Relaxed point defects in ScIn3 (Pm-3m)

Each is one defect in a periodic cell, named by the atoms that it adds and removes. Nearby atoms may have rearranged, and its site needn't be the most stable one. Unless it was free, the lattice is the bulk crystal's, which may come from another functional.

Pd in place of one In atom (In35PdSc12), relaxed in r2SCAN:
48
Lattice="4.491 8.9819 4.491 -4.491 -13.4729 -17.9639 -17.9639 -13.4729 -4.491" pbc="T T T"
Sc -13.473 -17.964 -17.964
In -15.868 -17.876 -15.72
In -13.489 -15.72 -15.716
In -11.227 -13.473 -15.718
In -6.589 -13.379 -15.718
Pd -4.491 -11.227 -15.718
In -2.393 -9.075 -15.719
In -15.864 -15.724 -13.561
In -6.588 -11.22 -13.562
Sc -13.492 -13.48 -13.478
Sc -8.963 -13.454 -13.478
In -11.219 -11.227 -13.471
In -2.245 -6.736 -13.473
Sc -17.965 -18.033 -13.41
Sc -4.489 -8.911 -13.416
In -8.98 -11.185 -11.269
In -15.717 -13.498 -11.231
In -13.469 -11.244 -11.226
In -6.734 -8.971 -11.234
In -4.462 -6.688 -11.212
In -11.227 -11.227 -8.982
Sc -8.994 -8.973 -8.991
In -6.745 -6.732 -8.995
In -2.245 -6.736 -8.992
In -13.475 -11.27 -6.695
In -11.224 -8.961 -6.738
In -8.982 -6.736 -6.736
In -4.484 -6.735 -6.747
In -6.74 -4.511 -6.735
In -2.245 -4.491 -6.736
In -0.007 -2.247 -6.726
Sc -4.49 -4.422 -4.554
Sc -13.491 -9.001 -4.486
In -11.219 -6.741 -4.478
Sc -8.969 -4.5 -4.482
In -2.246 -2.246 -4.481
Sc 0 0 -4.491
In -15.867 -11.234 -4.402
In -13.502 -6.785 -2.261
In -6.586 -4.579 -2.244
In -11.23 -4.501 -2.239
In -4.495 -2.229 -2.247
In -2.247 0.025 -2.242
Sc -13.475 -4.562 -0.057
In -6.745 -2.245 -0.002
Sc -4.472 0.007 0.005
In -2.1 2.251 0.088
In -4.475 2.247 2.243

One Sc vacancy (In36Sc11), relaxed in r2SCAN:
47
Lattice="4.491 8.9819 4.491 -4.491 -13.4729 -17.9639 -17.9639 -13.4729 -4.491" pbc="T T T"
In -15.767 -20.159 -17.963
Sc -13.465 -17.966 -17.969
In -11.222 -15.715 -17.962
In -17.961 -20.16 -15.769
In -15.763 -17.966 -15.766
In -4.486 -11.281 -15.773
In -13.475 -15.723 -15.728
In -11.233 -13.468 -15.709
In -8.978 -11.224 -15.716
Sc -17.966 -17.965 -13.469
In -15.725 -15.723 -13.477
Sc -13.471 -13.483 -13.475
In -6.729 -11.236 -13.48
Sc -4.497 -8.979 -13.459
In -2.183 -6.677 -13.47
In -2.184 -4.488 -11.281
In -17.959 -15.715 -11.226
In -15.705 -13.468 -11.236
In -8.979 -11.221 -11.237
In -6.733 -8.979 -11.223
In -4.476 -6.722 -11.228
In -15.713 -11.225 -8.979
In -11.234 -11.221 -8.984
Sc -8.976 -8.979 -8.98
In -6.719 -6.736 -8.977
Sc -4.479 -4.488 -8.986
In -13.476 -11.236 -6.732
In -11.22 -8.978 -6.737
In -8.972 -6.737 -6.723
In -6.731 -4.487 -6.735
In -2.248 -4.491 -6.723
In -15.769 -11.28 -4.491
Sc -13.456 -8.979 -4.501
In -11.224 -6.722 -4.481
Sc -8.983 -4.488 -4.483
Sc -4.483 -4.474 -4.486
In -2.229 -2.235 -4.482
Sc 0.012 0.007 -4.491
In -6.72 -4.491 -2.251
In -15.713 -8.978 -2.243
In -13.466 -6.677 -2.187
In -11.278 -4.487 -2.187
In -4.48 -2.235 -2.232
In -2.19 0.007 -2.194
In 0.006 2.202 -2.19
Sc -4.488 0.008 0.009
In -2.187 2.201 0.003

One In vacancy (In35Sc12), relaxed in r2SCAN:
47
Lattice="4.491 8.9819 4.491 -4.491 -13.4729 -17.9639 -17.9639 -13.4729 -4.491" pbc="T T T"
Sc -13.467 -17.961 -17.962
In -17.959 -20.198 -15.715
In -15.833 -17.878 -15.721
In -13.471 -15.714 -15.71
In -11.222 -13.47 -15.716
In -6.607 -13.38 -15.719
In -2.364 -9.068 -15.714
In -15.829 -15.714 -13.553
In -20.206 -20.208 -13.477
Sc -13.474 -13.466 -13.472
In -11.215 -11.228 -13.469
In -6.611 -11.219 -13.55
In -2.24 -6.733 -13.471
Sc -17.957 -18.03 -13.406
Sc -4.489 -8.906 -13.405
In -8.973 -11.177 -11.273
In -15.705 -13.49 -11.228
In -6.729 -8.97 -11.226
In -4.445 -6.677 -11.204
In -11.222 -11.225 -8.98
Sc -8.986 -8.984 -8.979
In -6.735 -6.731 -8.994
Sc -4.472 -4.476 -8.969
In -13.471 -11.272 -6.687
In -11.215 -8.961 -6.73
In -8.976 -6.734 -6.735
In -6.738 -4.505 -6.739
In -2.24 -4.488 -6.735
In 0.004 -2.24 -6.748
Sc -4.487 -4.419 -4.554
Sc -13.482 -8.991 -4.501
In -11.219 -6.736 -4.476
Sc -8.968 -4.483 -4.49
In -2.238 -2.241 -4.483
Sc 0.006 0.003 -4.489
In -15.833 -11.229 -4.41
In -13.507 -6.79 -2.266
In -6.612 -4.571 -2.239
In -11.224 -4.496 -2.243
In -4.486 -2.251 -2.245
In -2.248 0.022 -2.241
In 0.007 2.246 -2.231
Sc -13.464 -4.561 -0.064
In -6.738 -2.239 0
Sc -4.48 -0.002 0.003
In -2.125 2.248 0.084
In -4.483 2.247 2.241
